Relaxed crystal structures

TiFeCoAl (F-43m), relaxed in r2SCAN:
{"group": "F-43m", "cell": {"a": 5.761}, "sites": [["Ti", "4a", 0, 0, 0], ["Fe", "4c", 0.25, 0.25, 0.25], ["Co", "4d", 0.75, 0.75, 0.75], ["Al", "4b", 0.5, 0.5, 0.5]]}

LiPt2Al (Fm-3m), relaxed in r2SCAN:
{"group": "Fm-3m", "cell": {"a": 5.966}, "sites": [["Li", "4a", 0, 0, 0], ["Al", "4b", 0.5, 0.5, 0.5], ["Pt", "8c", 0.25, 0.25, 0.25]]}

Mn3Al (Fm-3m), relaxed in r2SCAN:
{"group": "Fm-3m", "cell": {"a": 6.173}, "sites": [["Al", "4a", 0, 0, 0], ["Mn", "4b", 0.5, 0.5, 0.5], ["Mn", "8c", 0.25, 0.25, 0.25]]}

Fe3Al2 (R-3m), relaxed in r2SCAN:
{"group": "R-3m", "cell": {"a": 4.117, "c": 25.225}, "sites": [["Fe", "3a", 0, 0, 0], ["Fe", "6c", 0, 0, 0.0967], ["Al", "6c", 0, 0, 0.1971], ["Fe", "6c", 0, 0, 0.2984], ["Al", "6c", 0, 0, 0.4008], ["Fe", "3b", 0, 0, 0.5]]}

Mn6RhAl3 (R-3m), relaxed in r2SCAN:
{"group": "R-3m", "cell": {"a": 4.3, "c": 26.594}, "sites": [["Rh", "3a", 0, 0, 0], ["Mn", "6c", 0, 0, 0.102], ["Mn", "6c", 0, 0, 0.2015], ["Al", "6c", 0, 0, 0.3023], ["Mn", "6c", 0, 0, 0.401], ["Al", "3b", 0, 0, 0.5]]}

Mn6CoAl3 (R-3m), relaxed in r2SCAN:
{"group": "R-3m", "cell": {"a": 4.253, "c": 26.307}, "sites": [["Co", "3a", 0, 0, 0], ["Mn", "6c", 0, 0, 0.0983], ["Mn", "6c", 0, 0, 0.2011], ["Al", "6c", 0, 0, 0.3019], ["Mn", "6c", 0, 0, 0.3997], ["Al", "3b", 0, 0, 0.5]]}

Li2RhPd4Al3 (R-3m), no spin, relaxed in r2SCAN:
{"group": "R-3m", "cell": {"a": 4.214, "c": 26.012}, "sites": [["Rh", "3a", 0, 0, 0], ["Li", "6c", 0, 0, 0.0991], ["Pd", "6c", 0, 0, 0.1998], ["Al", "6c", 0, 0, 0.2993], ["Pd", "6c", 0, 0, 0.3995], ["Al", "3b", 0, 0, 0.5]]}

CrMn5AlGe (R3m), relaxed in r2SCAN:
{"group": "R3m", "cell": {"a": 4.334, "c": 21.439}, "sites": [["Al", "3a", 0, 0, 0], ["Mn", "3a", 0, 0, 0.125], ["Mn", "3a", 0, 0, 0.2572], ["Mn", "3a", 0, 0, 0.3781], ["Ge", "3a", 0, 0, 0.5008], ["Mn", "3a", 0, 0, 0.6223], ["Cr", "3a", 0, 0, 0.7415], ["Mn", "3a", 0, 0, 0.875]]}

VMn4CoAl2 (R3m), relaxed in r2SCAN:
{"group": "R3m", "cell": {"a": 4.197, "c": 20.577}, "sites": [["Al", "3a", 0, 0, 0], ["Mn", "3a", 0, 0, 0.1233], ["V", "3a", 0, 0, 0.2458], ["Co", "3a", 0, 0, 0.3736], ["Al", "3a", 0, 0, 0.4951], ["Mn", "3a", 0, 0, 0.6229], ["Mn", "3a", 0, 0, 0.7482], ["Mn", "3a", 0, 0, 0.8751]]}
